Relaxed surfaces of InSb2O6 (P-31m)

Miller indices refer to the conventional cell with roughly a = 5.3 Å, c = 4.9 Å. A slab's termination, or an adsorbate's site, needn't be the most stable one. Unless it was free, the lattice is the bulk crystal's, which may come from another functional.

A (0001) slab (6 In, 36 O and 12 Sb atoms), relaxed in r2SCAN+rVV10:
54
Lattice="5.3525 0 0 0 9.2708 0 0 0 28.1774" pbc="T T F"
In 0.014 0 6.998
O 2.009 0 8.491
O 4.353 1.698 8.508
O 1.643 2.818 8.462
O 4.708 4.635 8.487
O 1.643 6.453 8.462
O 4.353 7.573 8.508
Sb 2.664 1.555 9.528
Sb 0.009 3.101 9.484
Sb 0.009 6.17 9.484
Sb 2.664 7.716 9.528
O 3.44 0 10.634
O 0.937 1.639 10.646
O 3.631 2.995 10.618
O 0.804 4.635 10.626
O 3.631 6.276 10.618
O 0.937 7.631 10.646
In 2.682 4.635 11.738
In 5.347 0 11.755
O 1.882 0 13.043
O 4.406 1.628 13.035
O 1.74 3.004 13.036
O 4.559 4.635 13.026
O 1.74 6.267 13.036
O 4.406 7.642 13.035
Sb 2.675 1.545 14.096
Sb 0.002 3.09 14.082
Sb 0.002 6.181 14.082
Sb 2.675 7.726 14.096
O 0.936 1.632 15.142
O 3.623 3.007 15.142
O 0.794 4.635 15.134
O 3.623 6.264 15.142
O 0.936 7.639 15.142
O 3.469 0 15.151
In 5.347 0 16.439
In 2.682 4.635 16.423
O 1.74 2.996 17.532
O 4.589 4.635 17.543
O 1.74 6.275 17.532
O 1.873 0 17.552
O 4.398 1.641 17.56
O 4.398 7.63 17.56
Sb 0.012 3.08 18.649
Sb 0.012 6.191 18.649
Sb 2.667 1.534 18.693
Sb 2.667 7.736 18.693
O 3.32 0 19.69
O 1.033 1.818 19.715
O 3.676 2.938 19.669
O 0.667 4.635 19.686
O 3.676 6.333 19.669
O 1.033 7.453 19.715
In 2.662 4.635 21.179

A (0001) slab (3 In, 18 O and 6 Sb atoms), relaxed in r2SCAN+rVV10 with the first 9 atoms held:
27
Lattice="5.3525 0 0 -2.6762 4.6354 0 0 0 26.9427" pbc="T T F"
O 1.882 0 11.782
O -0.941 1.63 11.782
O 1.735 3.006 11.782
Sb 2.676 1.545 12.854
Sb 0 3.09 12.854
O 3.471 0 13.925
O 0.941 1.63 13.925
O -1.735 3.006 13.925
In 0 0 15.16
O 1.988 0 7.295
O -0.994 1.722 7.295
O 1.682 2.914 7.295
Sb 2.676 1.545 8.23
Sb 0 3.09 8.23
O 3.429 0 9.426
O 0.962 1.666 9.426
O -1.715 2.97 9.426
In 0 0 10.326
O 1.868 0 16.399
O -0.934 1.618 16.399
O 1.742 3.018 16.399
Sb 2.676 1.545 17.467
Sb 0 3.09 17.467
O 3.329 0 18.551
O 1.012 1.752 18.551
O -1.665 2.883 18.551
In 0 0 19.996
